Relaxed crystal structures

NaErO2 (C2/c), relaxed in PBE:
{"group": "C2/c", "cell": {"a": 6.621, "b": 13.144, "c": 5.914, "beta": 122.52}, "sites": [["Na", "4e", 0, 0.0558, 0.25], ["Na", "4e", 0, 0.8198, 0.25], ["Er", "4e", 0, 0.3067, 0.25], ["Er", "4e", 0, 0.5671, 0.25], ["O", "8f", 0.2033, 0.4364, 0.2045], ["O", "8f", 0.228, 0.3119, 0.7066]]}

Na2SO4 (Fddd), relaxed in PBE:
{"group": "Fddd", "origin": 2, "cell": {"a": 5.946, "b": 12.484, "c": 9.98}, "sites": [["S", "8a", 0.125, 0.125, 0.125], ["Na", "16g", 0.125, 0.125, 0.4392], ["O", "32h", -0.0207, 0.0572, 0.2137]]}

NaClO4 (Cmcm), relaxed in PBE:
{"group": "Cmcm", "cell": {"a": 7.25, "b": 6.618, "c": 7.242}, "sites": [["Na", "4c", 0, 0.6651, 0.25], ["Cl", "4c", 0, 0.1703, 0.25], ["O", "8g", 0.1637, 0.0406, 0.25], ["O", "8f", 0, 0.301, 0.0869]]}

Na2S2O7 (C2), relaxed in PBE:
{"group": "C2", "cell": {"a": 7.097, "b": 9.198, "c": 4.861, "beta": 103.12}, "sites": [["Na", "2a", 0, 0.3, 0], ["Na", "2a", 0, 0.6824, 0], ["S", "4c", 0.1967, 0.0111, 0.4216], ["O", "2b", 0, 0.0866, 0.5], ["O", "4c", 0.3351, -0.0038, 0.6946], ["O", "4c", 0.2424, 0.1277, 0.242], ["O", "4c", 0.1434, -0.1269, 0.2801]]}

Na2SO4 (Cmcm), relaxed in PBE:
{"group": "Cmcm", "cell": {"a": 5.724, "b": 9.08, "c": 7.04}, "sites": [["Na", "4a", 0, 0, 0], ["Na", "4c", 0, 0.6847, 0.25], ["S", "4c", 0, 0.3489, 0.25], ["O", "8g", 0.2135, 0.4463, 0.25], ["O", "8f", 0, 0.2542, 0.0775]]}

Na2SO4 (Fd-3m), relaxed in PBE:
{"group": "Fd-3m", "origin": 2, "cell": {"a": 8.712}, "sites": [["S", "8a", 0.125, 0.125, 0.125], ["Na", "16d", 0.5, 0.5, 0.5], ["O", "32e", 0.2246, 0.2246, 0.2246]]}

NaB3O5 (Cc), relaxed in PBE:
{"group": "Cc", "cell": {"a": 11.2, "b": 7.161, "c": 7.618, "beta": 128.32}, "sites": [["Na", "4a", 0.172, 0.3856, 0.38], ["B", "4a", -0.0516, 0.7862, -0.0785], ["B", "4a", -0.0124, 0.0609, 0.1526], ["B", "4a", 0.2091, 0.8884, 0.2601], ["O", "4a", 0.8925, 0.9551, -0.0346], ["O", "4a", 0.1126, 0.7524, 0.1078], ["O", "4a", 0.1452, 0.049, 0.2797], ["O", "4a", 0.9254, 0.1896, 0.2078], ["O", "4a", 0.3629, 0.8766, 0.4011]]}
